Relaxed crystal structures

CuBeScTe3 (R3m), relaxed in r2SCAN:
{"group": "R3m", "cell": {"a": 4.12, "c": 30.485}, "sites": [["Sc", "3a", 0, 0, 0], ["Be", "3a", 0, 0, 0.4693], ["Cu", "3a", 0, 0, 0.2437], ["Te", "3a", 0, 0, 0.3876], ["Te", "3a", 0, 0, 0.1602], ["Te", "3a", 0, 0, 0.6091]]}

AgCaYTe3 (R3m), relaxed in r2SCAN:
{"group": "R3m", "cell": {"a": 4.504, "c": 32.97}, "sites": [["Y", "3a", 0, 0, 0], ["Ca", "3a", 0, 0, 0.7845], ["Ag", "3a", 0, 0, 0.534], ["Te", "3a", 0, 0, 0.3897], ["Te", "3a", 0, 0, 0.1687], ["Te", "3a", 0, 0, 0.6192]]}

CaLuCuTe3 (R3m), relaxed in r2SCAN:
{"group": "R3m", "cell": {"a": 4.353, "c": 31.817}, "sites": [["Lu", "3a", 0, 0, 0], ["Ca", "3a", 0, 0, 0.7893], ["Cu", "3a", 0, 0, 0.5334], ["Te", "3a", 0, 0, 0.3913], ["Te", "3a", 0, 0, 0.1794], ["Te", "3a", 0, 0, 0.6171]]}
